Relaxed point defects in TaKW6S14 (P-6)

Each is one defect in a periodic cell, named by the atoms that it adds and removes. Nearby atoms may have rearranged, and its site needn't be the most stable one. Unless it was free, the lattice is the bulk crystal's, which may come from another functional.

One Ta vacancy (K3S42Ta2W18, charge +1), relaxed in r2SCAN+rVV10:
65
Lattice="8.4517 0 -8.1111 -4.2259 7.3194 -8.1111 4.2259 7.3194 8.1111" pbc="T T T"
K 4.212 7.311 -12.219
S 6.076 2.741 -9.652
S 5.472 5.884 -9.675
S 2.36 6.959 -9.669
S 4.844 9.114 -9.673
S 7.272 11.213 -9.659
S -0.67 8.01 -9.638
W 7.894 3.181 -8.106
W 4.854 4.142 -8.116
W 1.83 5.191 -8.113
W -1.185 6.208 -8.104
W 7.265 6.313 -8.114
Ta 4.227 7.317 -8.117
W 1.157 8.365 -8.11
W 6.665 9.456 -8.12
W 3.587 10.463 -8.117
W 5.973 12.571 -8.131
S 6.071 2.738 -6.577
S 8.45 4.928 -6.551
S -2.94 5.85 -6.568
S 5.472 5.884 -6.558
S 2.364 6.958 -6.559
S -0.66 8.009 -6.568
S 7.834 8.055 -6.552
S 4.848 9.118 -6.565
S 1.791 10.084 -6.552
S 7.269 11.219 -6.589
S 4.194 12.188 -6.561
S 6.559 14.272 -6.597
S 9.089 1.861 -6.542
S 3.055 3.83 -6.549
S 0.041 4.853 -6.546
K 4.227 7.327 -4.063
S 6.011 2.763 -1.562
S 3.028 3.863 -1.55
S 0.001 4.921 -1.556
S 8.408 4.864 -1.569
S 5.457 5.89 -1.562
S 10.75 6.943 -1.57
S 2.365 6.97 -1.563
S 7.81 8.022 -1.568
S -0.613 8.051 -1.568
S 4.849 9.106 -1.56
S 1.835 10.078 -1.564
S 7.279 11.149 -1.568
S 4.261 12.176 -1.562
S 0.624 1.827 -1.524
S 1.283 13.169 -1.541
W 2.388 2.161 0.015
W 4.836 4.164 0.001
W 1.806 5.233 0.004
W 7.25 6.274 -0.006
Ta 4.222 7.32 0.001
W 9.609 8.315 -0.01
W 1.186 8.377 -0.001
W 6.661 9.433 -0.002
W 3.623 10.465 0.001
W 0.68 11.486 -0.008
S 3.037 3.873 1.561
S 5.463 5.893 1.56
S 2.367 6.975 1.567
S 7.817 8.019 1.555
S 4.852 9.104 1.561
S 1.83 10.082 1.561
K 4.231 7.318 4.111

One S vacancy (K3S41Ta3W18, charge -4), loosely relaxed in r2SCAN+rVV10:
65
Lattice="8.4517 0 -8.1111 -4.2259 7.3194 -8.1111 4.2259 7.3194 8.1111" pbc="T T T"
K 4.316 7.448 -12.18
S 5.996 2.738 -9.727
S 5.487 5.874 -9.692
S 2.406 6.951 -9.669
S -0.588 8.018 -9.685
S 4.852 9.121 -9.629
S 7.249 11.159 -9.631
W 7.696 3.277 -8.19
W 7.379 6.285 -8.182
Ta 8.449 0.055 -8.098
W 4.808 4.099 -8.143
W 1.799 5.199 -8.118
W -1.187 6.289 -8.113
Ta 4.265 7.297 -8.103
W 1.198 8.343 -8.102
W 6.681 9.406 -8.083
W 3.615 10.479 -8.062
W 6.034 12.522 -8.058
S 9.04 1.947 -6.614
S 3.016 3.836 -6.552
S 5.575 5.833 -6.599
S -0.62 8.034 -6.556
S 6.051 2.848 -6.519
S -0.007 4.874 -6.55
S -2.981 5.934 -6.535
S 2.397 6.93 -6.548
S 7.871 7.935 -6.527
S 4.858 9.086 -6.522
S 1.794 10.071 -6.52
S 7.283 11.143 -6.508
S 4.232 12.197 -6.493
S 6.604 14.305 -6.519
K 4.277 7.198 -4.069
S 0.017 4.881 -1.657
S 0.607 1.843 -1.567
S 3.105 3.826 -1.63
S 2.354 6.94 -1.592
S -0.636 8.044 -1.599
S 4.824 9.085 -1.557
S 1.784 10.117 -1.558
S 7.221 11.137 -1.589
S 4.215 12.199 -1.568
S 1.221 13.249 -1.553
S 6.061 2.771 -1.529
S 8.465 4.878 -1.513
S 5.479 5.888 -1.527
S 10.805 6.958 -1.512
S 7.844 8.001 -1.53
W 1.813 5.082 -0.106
W 2.492 2.148 -0.034
W 4.831 4.153 0.017
W 7.272 6.269 0.046
Ta 4.189 7.295 0.002
W 1.14 8.37 -0.025
W 9.632 8.404 0.026
W 6.643 9.423 0.008
W 3.593 10.478 -0.003
W 0.615 11.516 0.019
S 2.286 6.858 1.513
S 2.98 3.85 1.577
S 5.44 5.892 1.585
S 7.83 8.037 1.594
S 4.815 9.095 1.557
S 1.8 10.081 1.552
K 4.101 7.37 4.054

One interstitial Ta atom (K3S42Ta4W18, charge +1, atomic moments summing to 2.7 μB), loosely relaxed in r2SCAN+rVV10:
67
Lattice="8.4517 0 -8.1111 -4.2259 7.3194 -8.1111 4.2259 7.3194 8.1111" pbc="T T T"
K 4.282 7.339 -12.176
S 6.044 2.772 -9.687
S 5.472 5.906 -9.674
S 2.388 6.999 -9.676
S -0.596 8.058 -9.682
S 7.215 11.162 -9.67
S 4.833 9.125 -9.634
W 1.816 5.209 -8.166
W -1.193 6.293 -8.16
W 7.83 3.164 -8.121
W 4.835 4.16 -8.142
W 7.279 6.283 -8.126
Ta 4.231 7.326 -8.094
W 1.188 8.381 -8.098
W 6.658 9.429 -8.095
W 3.605 10.477 -8.064
W 6.025 12.526 -8.082
S 9.065 1.795 -6.565
S 6.029 2.789 -6.566
S 3.02 3.837 -6.596
S -0.008 4.858 -6.642
S 8.453 4.884 -6.559
S -2.973 5.883 -6.591
S 5.488 5.871 -6.579
S 2.352 6.936 -6.568
S -0.624 8.007 -6.563
S 7.867 8.026 -6.565
S 7.29 11.161 -6.552
S 4.845 9.104 -6.497
S 1.804 10.099 -6.511
S 4.22 12.202 -6.502
S 6.602 14.293 -6.547
K 4.14 6.859 -4.082
Ta 3.647 10.48 -3.21
S 4.861 9.067 -1.665
S 1.735 10.085 -1.724
S 4.258 12.274 -1.678
S 0.622 1.804 -1.561
S 3.045 3.838 -1.553
S 0 4.877 -1.574
S 2.345 6.937 -1.59
S -0.646 8.031 -1.579
S 7.861 7.999 -1.567
S 7.278 11.169 -1.618
S 1.226 13.235 -1.611
S 6.045 2.791 -1.523
S 8.447 4.872 -1.518
S 5.49 5.864 -1.536
S 10.808 6.945 -1.55
W 1.177 8.374 -0.053
W 6.667 9.448 -0.058
W 3.609 10.485 -0.116
W 0.606 11.497 -0.05
W 2.435 2.111 -0.001
W 4.831 4.165 0.029
W 1.799 5.201 -0.011
W 7.268 6.286 0.025
Ta 4.201 7.31 -0.038
W 9.644 8.379 -0.005
S 2.359 6.974 1.521
S 7.83 8.06 1.543
S 4.825 9.138 1.463
S 1.843 10.109 1.462
S 3.014 3.841 1.569
S 5.447 5.921 1.569
K 4.145 7.453 4.032
Ta 4.225 7.327 8.096

One interstitial Ta atom (K3S42Ta4W18, charge +3, atomic moments summing to 1.4 μB), relaxed in r2SCAN+rVV10:
67
Lattice="8.4517 0 -8.1111 -4.2259 7.3194 -8.1111 4.2259 7.3194 8.1111" pbc="T T T"
K 4.3 7.393 -12.17
S 6.056 2.796 -9.69
S 5.477 5.936 -9.671
S 2.403 7.032 -9.67
S -0.587 8.09 -9.676
S 7.207 11.186 -9.666
S 4.842 9.153 -9.622
W 1.83 5.229 -8.183
W -1.2 6.315 -8.176
W 7.837 3.188 -8.121
W 4.85 4.187 -8.149
W 7.283 6.302 -8.123
Ta 4.242 7.355 -8.084
W 1.196 8.394 -8.085
W 6.664 9.454 -8.086
W 3.617 10.5 -8.053
W 6.028 12.551 -8.079
S 9.066 1.818 -6.561
S 6.035 2.813 -6.568
S 3.016 3.832 -6.637
S 0.002 4.888 -6.649
S 8.464 4.908 -6.559
S -2.965 5.904 -6.593
S 5.494 5.908 -6.567
S 2.371 6.951 -6.558
S -0.621 8.016 -6.559
S 7.885 8.045 -6.574
S 7.3 11.19 -6.555
S 4.851 9.129 -6.48
S 1.817 10.118 -6.496
S 4.226 12.227 -6.496
S 6.605 14.32 -6.546
K 3.715 5.454 -4.08
Ta 3.62 10.523 -3.16
S 4.859 9.077 -1.692
S 1.776 10.126 -1.66
S 0.63 1.827 -1.558
S 0.001 4.899 -1.577
S 5.506 5.879 -1.553
S 2.365 6.956 -1.616
S -0.653 8.05 -1.576
S 7.882 8.003 -1.584
S 7.299 11.188 -1.63
S 4.247 12.272 -1.649
S 1.22 13.268 -1.62
S 6.055 2.807 -1.507
S 3.051 3.836 -1.525
S 8.454 4.888 -1.516
S 10.809 6.964 -1.549
Ta 4.221 7.319 -0.063
W 1.188 8.384 -0.076
W 6.67 9.447 -0.097
W 3.624 10.496 -0.103
W 0.609 11.533 -0.064
Ta 0.001 0.031 -0.015
W 2.436 2.122 0.012
W 4.844 4.188 0.04
W 1.802 5.228 -0.018
W 7.275 6.303 0.02
W 9.651 8.403 -0.01
S 4.844 9.14 1.448
S 2.367 7.002 1.501
S 7.833 8.083 1.528
S 1.833 10.123 1.456
S 3.015 3.866 1.571
S 5.454 5.949 1.566
K 4.104 7.481 4.031

One interstitial Ta atom (K3S42Ta4W18, charge +5), relaxed in r2SCAN+rVV10:
67
Lattice="8.4517 0 -8.1111 -4.2259 7.3194 -8.1111 4.2259 7.3194 8.1111" pbc="T T T"
K 4.099 7.131 -12.189
S 4.771 9.119 -9.751
S 7.125 11.343 -9.824
S 6.036 2.768 -9.653
S 5.439 5.825 -9.67
S 2.356 6.967 -9.643
S -0.597 8.041 -9.639
W 6.648 9.446 -8.277
W 7.829 3.132 -8.087
W 4.831 4.139 -8.093
W 1.819 5.208 -8.087
W 7.268 6.192 -8.147
W -1.181 6.272 -8.123
Ta 4.234 7.333 -8.141
W 1.194 8.377 -8.078
W 3.605 10.486 -8.125
W 5.96 12.567 -8.145
S 7.846 8.054 -6.694
S 7.278 11.136 -6.688
S -3.001 5.828 -6.625
S 5.496 5.885 -6.581
S 4.904 9.116 -6.63
S 6.578 14.253 -6.574
S 9.058 1.747 -6.536
S 6.036 2.772 -6.517
S 3.036 3.834 -6.519
S -0.002 4.877 -6.545
S 8.453 4.878 -6.543
S 2.407 6.968 -6.538
S -0.612 8.01 -6.529
S 1.819 10.101 -6.526
S 4.227 12.196 -6.541
K 4.461 7.301 -4.081
Ta -0.001 9.751 -2.617
S -0.711 7.807 -1.716
S 2.034 10.124 -1.711
S 0.016 4.791 -1.575
S 8.374 4.908 -1.575
S 2.4 6.885 -1.645
S 10.783 7.009 -1.565
S 4.908 9.109 -1.562
S 4.291 12.249 -1.566
S 1.28 13.266 -1.644
S 0.628 1.788 -1.531
S 6.012 2.783 -1.535
S 3.038 3.81 -1.535
S 5.465 5.873 -1.532
S 7.838 8.023 -1.538
S 7.262 11.151 -1.537
W 1.175 8.346 -0.17
W 0.621 11.486 -0.164
W 2.432 2.1 0.035
W 4.829 4.159 0.035
W 1.798 5.197 -0.016
W 7.253 6.288 0.024
Ta 4.211 7.318 -0.028
W 9.63 8.385 0.02
W 6.675 9.424 0.022
W 3.679 10.506 -0.036
Ta 0.002 14.619 -0.027
S 1.773 10.077 1.415
S 2.327 7.003 1.48
S 4.831 9.128 1.533
S 3.02 3.842 1.587
S 5.439 5.915 1.575
S 7.842 8.024 1.592
K 4.131 7.516 4.033

One interstitial Ta atom (K3S42Ta4W18, charge -1, atomic moments summing to 1.3 μB), loosely relaxed in r2SCAN+rVV10:
67
Lattice="8.4517 0 -8.1111 -4.2259 7.3194 -8.1111 4.2259 7.3194 8.1111" pbc="T T T"
Ta 4.216 7.315 -16.198
K 4.223 7.302 -12.157
S 6.025 2.764 -9.672
S 5.462 5.877 -9.674
S 4.822 9.118 -9.663
S 7.232 11.179 -9.716
S 2.368 6.969 -9.637
S -0.605 8.02 -9.629
W 7.821 3.147 -8.113
W 4.821 4.148 -8.117
W 1.799 5.207 -8.095
W 7.308 6.249 -8.148
W -1.184 6.264 -8.095
Ta 4.239 7.321 -8.102
W 1.192 8.37 -8.067
W 6.677 9.456 -8.142
W 3.59 10.477 -8.085
W 6.012 12.521 -8.111
S 7.889 8.029 -6.651
S 6.023 2.775 -6.552
S 3.021 3.82 -6.552
S -0.015 4.842 -6.553
S 8.436 4.874 -6.556
S 5.501 5.876 -6.586
S 4.872 9.118 -6.563
S 7.25 11.149 -6.567
S 9.049 1.79 -6.53
S -2.994 5.858 -6.544
S 2.388 6.955 -6.507
S -0.608 8.003 -6.507
S 1.8 10.096 -6.505
S 4.219 12.203 -6.535
S 6.572 14.269 -6.542
K 4.632 7.31 -4.087
Ta 1.246 8.436 -3.071
S 1.829 10.309 -1.863
S -0.658 8.009 -1.788
S 2.41 6.848 -1.749
S -0.006 4.837 -1.607
S 7.836 8.012 -1.563
S 4.853 9.128 -1.615
S 7.244 11.166 -1.563
S 4.247 12.245 -1.582
S 1.233 13.244 -1.551
S 0.622 1.772 -1.536
S 6.023 2.763 -1.528
S 3.024 3.797 -1.536
S 8.434 4.87 -1.549
S 5.475 5.858 -1.546
S 10.812 6.959 -1.546
W 1.183 8.313 -0.163
Ta 4.202 7.347 -0.062
W 3.609 10.494 -0.069
W 2.428 2.089 0.039
W 4.82 4.151 0.02
W 1.754 5.177 -0.011
W 7.263 6.276 0.008
W 9.626 8.37 0.005
W 6.65 9.423 -0.017
W 0.561 11.488 -0.029
S 1.781 10.017 1.416
S 5.431 5.922 1.539
S 2.337 6.975 1.472
S 4.813 9.106 1.506
S 3.01 3.845 1.576
S 7.821 8.029 1.559
K 4.152 7.35 4.033

One interstitial Ta atom (K3S42Ta4W18, charge -3, atomic moments summing to 2.6 μB), relaxed in r2SCAN+rVV10:
67
Lattice="8.4517 0 -8.1111 -4.2259 7.3194 -8.1111 4.2259 7.3194 8.1111" pbc="T T T"
Ta 4.22 7.316 -16.206
K 4.312 7.324 -12.158
S 6.025 2.765 -9.675
S 5.471 5.879 -9.668
S 2.375 6.97 -9.66
S -0.596 8.027 -9.658
S 4.832 9.127 -9.655
S 7.236 11.174 -9.728
W 7.826 3.154 -8.122
W 4.819 4.148 -8.115
W 1.808 5.212 -8.106
W 7.317 6.25 -8.133
W -1.167 6.288 -8.101
Ta 4.237 7.325 -8.108
W 1.192 8.373 -8.078
W 6.683 9.478 -8.126
W 3.58 10.476 -8.087
W 6.024 12.523 -8.106
S 6.031 2.778 -6.555
S -0.009 4.856 -6.558
S 8.434 4.865 -6.552
S -2.986 5.863 -6.554
S 5.497 5.879 -6.582
S 7.883 8.033 -6.637
S 4.863 9.119 -6.556
S 9.059 1.793 -6.544
S 3.02 3.829 -6.546
S 2.388 6.959 -6.516
S -0.592 8.016 -6.497
S 1.796 10.085 -6.497
S 7.235 11.161 -6.529
S 4.221 12.202 -6.535
S 6.586 14.277 -6.539
K 4.558 7.315 -4.098
Ta 1.183 8.388 -3.107
S -0.724 8.016 -1.884
S 2.436 6.898 -1.798
S 1.829 10.179 -1.789
S -0.003 4.854 -1.616
S 5.479 5.859 -1.553
S 7.832 8.018 -1.559
S 4.843 9.118 -1.601
S 7.244 11.163 -1.569
S 4.238 12.226 -1.57
S 0.626 1.773 -1.55
S 6.024 2.763 -1.546
S 3.022 3.82 -1.542
S 8.444 4.87 -1.548
S 10.815 6.958 -1.549
S 1.235 13.208 -1.536
Ta 4.199 7.327 -0.057
W 1.178 8.379 -0.134
W 2.445 2.089 0.024
W 4.829 4.145 0.012
W 1.743 5.197 -0.008
W 7.265 6.278 0.008
W 9.629 8.371 0.005
W 6.647 9.428 -0.01
W 3.599 10.47 -0.044
W 0.534 11.453 0.001
S 5.437 5.908 1.542
S 2.32 6.99 1.47
S 4.813 9.096 1.524
S 1.785 10.048 1.477
S 3.01 3.852 1.568
S 7.824 8.031 1.562
K 4.157 7.285 4.034

One interstitial Ta atom (K3S42Ta4W18, charge +2, atomic moments summing to 2.1 μB), loosely relaxed in r2SCAN+rVV10:
67
Lattice="8.4517 0 -8.1111 -4.2259 7.3194 -8.1111 4.2259 7.3194 8.1111" pbc="T T T"
K 4.292 7.378 -12.169
S 6.054 2.799 -9.685
S 5.478 5.935 -9.667
S 2.397 7.025 -9.673
S -0.59 8.077 -9.676
S 7.219 11.187 -9.665
S 4.842 9.15 -9.625
W 1.817 5.229 -8.181
W -1.194 6.305 -8.169
W 7.838 3.188 -8.116
W 4.849 4.189 -8.142
W 7.283 6.305 -8.119
Ta 4.236 7.352 -8.084
W 1.194 8.393 -8.088
W 6.664 9.455 -8.087
W 3.617 10.501 -8.059
W 6.03 12.552 -8.082
S -0.004 4.868 -6.657
S 9.067 1.817 -6.557
S 6.035 2.815 -6.563
S 3.015 3.842 -6.627
S 8.462 4.909 -6.554
S -2.966 5.906 -6.589
S 5.491 5.912 -6.563
S 2.364 6.951 -6.559
S -0.62 8.011 -6.558
S 7.883 8.05 -6.571
S 7.299 11.191 -6.554
S 4.848 9.13 -6.483
S 1.818 10.116 -6.5
S 4.229 12.229 -6.503
S 6.605 14.319 -6.545
K 3.695 5.531 -4.075
Ta 3.627 10.427 -3.226
S 4.864 9.067 -1.672
S 1.767 10.122 -1.672
S 4.254 12.293 -1.719
S 0.628 1.826 -1.555
S 0.003 4.901 -1.571
S 2.366 6.959 -1.607
S 7.877 8.014 -1.577
S -0.646 8.051 -1.573
S 7.293 11.191 -1.625
S 1.225 13.268 -1.616
S 6.052 2.807 -1.51
S 3.048 3.838 -1.525
S 8.456 4.892 -1.521
S 5.502 5.885 -1.55
S 10.813 6.971 -1.549
Ta 4.218 7.323 -0.051
W 1.193 8.387 -0.069
W 6.671 9.456 -0.08
W 3.622 10.49 -0.124
W 0.614 11.54 -0.054
Ta 0.002 0.032 -0.012
W 2.438 2.119 0.012
W 4.845 4.188 0.039
W 1.804 5.229 -0.01
W 7.276 6.305 0.018
W 9.651 8.404 -0.006
S 2.366 7.002 1.513
S 7.834 8.082 1.534
S 4.837 9.149 1.454
S 1.844 10.129 1.454
S 3.019 3.862 1.572
S 5.459 5.945 1.568
K 4.128 7.471 4.033

One interstitial Ta atom (K3S42Ta4W18, charge +4, atomic moments summing to 0.7 μB), loosely relaxed in r2SCAN+rVV10:
67
Lattice="8.4517 0 -8.1111 -4.2259 7.3194 -8.1111 4.2259 7.3194 8.1111" pbc="T T T"
K 4.122 7.179 -12.191
S 7.151 11.327 -9.85
S 6.035 2.77 -9.656
S 5.438 5.83 -9.675
S 2.355 6.966 -9.651
S 4.77 9.117 -9.74
S -0.597 8.044 -9.644
W 6.644 9.447 -8.265
W 5.973 12.558 -8.156
W 7.83 3.135 -8.092
W 4.826 4.14 -8.097
W 1.82 5.207 -8.094
W 7.267 6.187 -8.144
W -1.175 6.28 -8.121
Ta 4.228 7.326 -8.139
W 1.193 8.377 -8.082
W 3.603 10.484 -8.122
S 7.836 8.052 -6.682
S 7.276 11.137 -6.683
S -2.996 5.838 -6.618
S 5.488 5.884 -6.579
S 4.896 9.114 -6.625
S 6.581 14.248 -6.578
S 9.06 1.756 -6.537
S 6.033 2.771 -6.525
S 3.031 3.83 -6.527
S 0.002 4.879 -6.549
S 8.459 4.869 -6.54
S 2.4 6.965 -6.541
S -0.608 8.015 -6.528
S 1.818 10.101 -6.528
S 4.234 12.198 -6.55
K 4.407 7.281 -4.079
Ta -0.005 9.71 -2.661
S -0.727 7.818 -1.672
S 1.997 10.136 -1.659
S 0.018 4.795 -1.577
S 8.381 4.9 -1.579
S 2.387 6.907 -1.625
S 10.794 7.005 -1.572
S 4.903 9.104 -1.576
S 4.285 12.249 -1.571
S 1.279 13.269 -1.628
S 0.629 1.788 -1.537
S 6.013 2.783 -1.538
S 3.039 3.813 -1.538
S 5.465 5.875 -1.54
S 7.842 8.023 -1.546
S 7.259 11.149 -1.544
W 1.173 8.375 -0.139
W 0.622 11.49 -0.145
W 2.434 2.1 0.032
W 4.829 4.161 0.03
W 1.796 5.191 -0.012
W 7.256 6.285 0.015
Ta 4.222 7.323 -0.025
W 9.635 8.381 0.013
W 6.673 9.419 0.013
W 3.682 10.504 -0.043
S 1.788 10.093 1.433
S 2.329 6.997 1.481
S 4.834 9.121 1.536
S 3.023 3.841 1.586
S 5.448 5.913 1.572
S 7.844 8.021 1.582
K 4.155 7.483 4.029
Ta 4.228 7.308 8.089

One interstitial Ta atom (K3S42Ta4W18, charge -2, atomic moments summing to 2 μB), relaxed in r2SCAN+rVV10:
67
Lattice="8.4517 0 -8.1111 -4.2259 7.3194 -8.1111 4.2259 7.3194 8.1111" pbc="T T T"
K 4.288 7.318 -12.16
S 6.024 2.766 -9.677
S 5.471 5.88 -9.672
S -0.602 8.024 -9.651
S 4.833 9.125 -9.655
S 7.232 11.168 -9.723
S 2.376 6.967 -9.643
W 7.826 3.151 -8.125
W 4.824 4.151 -8.115
W 1.807 5.207 -8.096
W 7.313 6.244 -8.135
W -1.175 6.277 -8.102
Ta 4.247 7.324 -8.102
W 1.188 8.371 -8.078
W 6.679 9.469 -8.124
W 3.591 10.477 -8.083
W 6.021 12.521 -8.107
Ta 8.444 14.634 -8.101
S 6.032 2.776 -6.557
S -0.011 4.858 -6.556
S 8.438 4.863 -6.557
S -2.992 5.862 -6.559
S 5.5 5.876 -6.578
S 7.889 8.027 -6.646
S 4.864 9.118 -6.552
S 9.055 1.79 -6.547
S 3.026 3.825 -6.545
S 2.389 6.961 -6.514
S -0.607 8.014 -6.514
S 1.797 10.091 -6.505
S 7.237 11.159 -6.535
S 4.224 12.204 -6.534
S 6.584 14.276 -6.543
K 4.602 7.309 -4.083
Ta 1.157 8.402 -3.148
S -0.704 8.014 -1.872
S 2.419 6.926 -1.779
S 1.82 10.159 -1.773
S 0.624 1.773 -1.554
S -0.002 4.853 -1.616
S 10.812 6.956 -1.551
S 7.832 8.017 -1.559
S 4.845 9.124 -1.6
S 7.246 11.165 -1.563
S 4.242 12.228 -1.57
S 6.026 2.767 -1.532
S 3.023 3.822 -1.543
S 8.442 4.87 -1.546
S 5.48 5.857 -1.55
S 1.231 13.205 -1.544
Ta 4.205 7.328 -0.059
W 1.191 8.379 -0.138
W 2.435 2.094 0.021
W 4.824 4.152 0.019
W 1.748 5.199 -0.01
W 7.265 6.279 0.009
W 9.629 8.371 0.003
W 6.649 9.427 -0.009
W 3.6 10.479 -0.043
W 0.536 11.452 -0.003
S 5.438 5.913 1.545
S 2.329 6.987 1.468
S 4.813 9.099 1.521
S 1.788 10.054 1.474
S 3.004 3.851 1.565
S 7.826 8.031 1.562
K 4.155 7.303 4.035

One interstitial Ta atom (K3S42Ta4W18, charge -4, atomic moments summing to 1.9 μB), relaxed in r2SCAN+rVV10:
67
Lattice="8.4517 0 -8.1111 -4.2259 7.3194 -8.1111 4.2259 7.3194 8.1111" pbc="T T T"
Ta 4.225 7.311 -16.206
K 4.335 7.318 -12.157
S 6.028 2.763 -9.674
S 5.467 5.87 -9.661
S 2.375 6.97 -9.659
S -0.593 8.017 -9.654
S 4.828 9.128 -9.654
S 7.239 11.165 -9.742
W 7.825 3.156 -8.121
W 4.819 4.141 -8.106
W 1.81 5.218 -8.095
W -1.157 6.274 -8.095
W 7.322 6.257 -8.136
Ta 4.236 7.325 -8.106
W 1.193 8.375 -8.075
W 6.698 9.467 -8.131
W 3.573 10.479 -8.085
W 6.026 12.517 -8.11
S -2.983 5.849 -6.558
S 5.498 5.881 -6.578
S 7.882 8.031 -6.628
S 4.87 9.123 -6.561
S 9.064 1.792 -6.545
S 6.038 2.774 -6.548
S 3.022 3.833 -6.533
S 0.003 4.862 -6.534
S 8.432 4.868 -6.549
S 2.391 6.968 -6.508
S -0.591 8.015 -6.493
S 1.792 10.087 -6.488
S 7.246 11.154 -6.542
S 4.226 12.199 -6.532
S 6.59 14.27 -6.54
K 4.56 7.342 -4.09
Ta 1.149 8.379 -3.112
S -0.748 7.981 -1.918
S 1.82 10.194 -1.903
S 2.423 6.908 -1.83
S -0.006 4.856 -1.623
S 7.83 8.019 -1.553
S 4.847 9.135 -1.591
S 7.242 11.164 -1.56
S 4.243 12.212 -1.563
S 0.631 1.773 -1.548
S 6.02 2.768 -1.548
S 3.021 3.826 -1.541
S 8.44 4.871 -1.547
S 5.466 5.885 -1.536
S 10.816 6.957 -1.548
S 1.243 13.208 -1.54
W 1.144 8.362 -0.16
W 2.451 2.09 0.025
W 4.827 4.15 0.015
W 1.733 5.2 -0.011
W 7.269 6.278 0.015
Ta 4.187 7.369 -0.035
W 9.631 8.372 0.01
W 6.653 9.431 0.004
W 3.624 10.475 -0.007
W 0.542 11.438 -0.021
S 5.431 5.917 1.543
S 2.302 6.998 1.467
S 4.829 9.1 1.55
S 1.781 10.023 1.456
S 3.01 3.857 1.57
S 7.829 8.028 1.572
K 4.148 7.273 4.034

One interstitial W atom (K3S42Ta3W19, charge +2), loosely relaxed in r2SCAN+rVV10:
67
Lattice="8.4517 0 -8.1111 -4.2259 7.3194 -8.1111 4.2259 7.3194 8.1111" pbc="T T T"
K 4.277 7.375 -12.187
S 6.043 2.772 -9.707
S 5.473 5.905 -9.701
S 2.381 6.99 -9.694
S -0.602 8.06 -9.696
S 4.839 9.133 -9.657
S 7.223 11.167 -9.672
W 4.834 4.161 -8.165
W 1.822 5.203 -8.168
W -1.198 6.302 -8.16
W 7.281 6.283 -8.15
W 7.832 3.169 -8.143
Ta 4.233 7.33 -8.123
W 1.188 8.384 -8.121
W 6.656 9.431 -8.107
W 3.611 10.48 -8.083
W 6.026 12.53 -8.094
S 9.067 1.807 -6.583
S 6.033 2.795 -6.587
S 3.03 3.839 -6.6
S 0.009 4.904 -6.595
S 8.454 4.888 -6.581
S -2.974 5.898 -6.581
S 5.491 5.876 -6.612
S 2.36 6.953 -6.591
S -0.619 8.031 -6.577
S 7.855 8.02 -6.58
S 7.272 11.162 -6.558
S 6.602 14.298 -6.559
S 4.841 9.097 -6.518
S 1.811 10.096 -6.53
S 4.225 12.202 -6.519
K 4.073 6.586 -4.094
W 3.591 10.531 -3
S 0.624 1.805 -1.579
S 3.052 3.847 -1.57
S 0.005 4.882 -1.597
S 10.808 6.947 -1.56
S 2.358 6.958 -1.59
S -0.634 8.04 -1.586
S 7.857 8.003 -1.577
S 4.812 9.102 -1.626
S 1.82 10.126 -1.594
S 7.267 11.161 -1.626
S 4.218 12.21 -1.586
S 1.23 13.232 -1.607
S 6.048 2.796 -1.54
S 8.452 4.878 -1.534
S 5.501 5.87 -1.54
W 1.184 8.375 -0.051
W 6.661 9.443 -0.065
W 2.435 2.12 -0.02
W 4.836 4.168 0.018
W 1.802 5.21 -0.028
W 7.275 6.286 0.016
Ta 4.22 7.311 -0.037
W 9.646 8.383 -0.019
W 3.618 10.482 0.001
W 0.604 11.51 -0.041
S 2.359 6.973 1.517
S 7.841 8.058 1.533
S 4.858 9.11 1.511
S 1.8 10.104 1.517
S 3.014 3.849 1.552
S 5.461 5.911 1.565
K 4.124 7.42 4.037
Ta 4.227 7.33 8.087

One interstitial W atom (K3S42Ta3W19, charge +4), loosely relaxed in r2SCAN+rVV10:
67
Lattice="8.4517 0 -8.1111 -4.2259 7.3194 -8.1111 4.2259 7.3194 8.1111" pbc="T T T"
K 4.163 7.222 -12.194
S 7.163 11.333 -9.879
S 6.039 2.763 -9.667
S 5.445 5.833 -9.669
S 2.357 6.966 -9.657
S -0.603 8.044 -9.653
S 4.779 9.135 -9.731
W 6.65 9.448 -8.252
W 5.978 12.545 -8.153
W 7.83 3.138 -8.1
W 4.833 4.129 -8.106
W 1.812 5.203 -8.109
W 7.282 6.182 -8.145
W -1.177 6.281 -8.127
Ta 4.23 7.342 -8.149
W 1.187 8.378 -8.096
W 3.606 10.499 -8.121
S 7.834 8.05 -6.67
S 7.276 11.135 -6.666
S 0.003 4.885 -6.555
S -2.987 5.848 -6.608
S 5.486 5.881 -6.593
S 2.391 6.964 -6.562
S 4.886 9.113 -6.619
S 6.582 14.248 -6.582
S 9.065 1.76 -6.548
S 6.037 2.767 -6.53
S 3.032 3.836 -6.535
S 8.467 4.858 -6.539
S -0.61 8.016 -6.541
S 1.821 10.099 -6.538
S 4.235 12.201 -6.545
K 4.363 7.276 -4.082
W -0.034 9.693 -2.541
S -0.745 7.817 -1.671
S 0.021 4.795 -1.587
S 8.388 4.904 -1.584
S 2.376 6.922 -1.605
S 10.799 6.997 -1.569
S 4.895 9.104 -1.58
S 1.958 10.128 -1.631
S 7.261 11.147 -1.554
S 4.273 12.243 -1.576
S 1.273 13.257 -1.628
S 0.628 1.782 -1.544
S 6.023 2.787 -1.547
S 3.04 3.818 -1.547
S 5.46 5.881 -1.541
S 7.841 8.023 -1.548
W 1.178 8.398 -0.108
W 0.622 11.488 -0.129
W 2.438 2.107 0.02
W 4.835 4.154 0.021
W 1.79 5.18 -0.014
W 7.259 6.281 0.01
Ta 4.225 7.327 -0.017
W 9.636 8.379 0.009
W 6.672 9.427 0.008
W 3.683 10.505 -0.047
Ta 0.011 14.623 -0.023
S 2.33 6.98 1.486
S 4.836 9.123 1.538
S 1.801 10.102 1.458
S 3.027 3.84 1.579
S 5.45 5.905 1.567
S 7.842 8.024 1.574
K 4.159 7.445 4.023
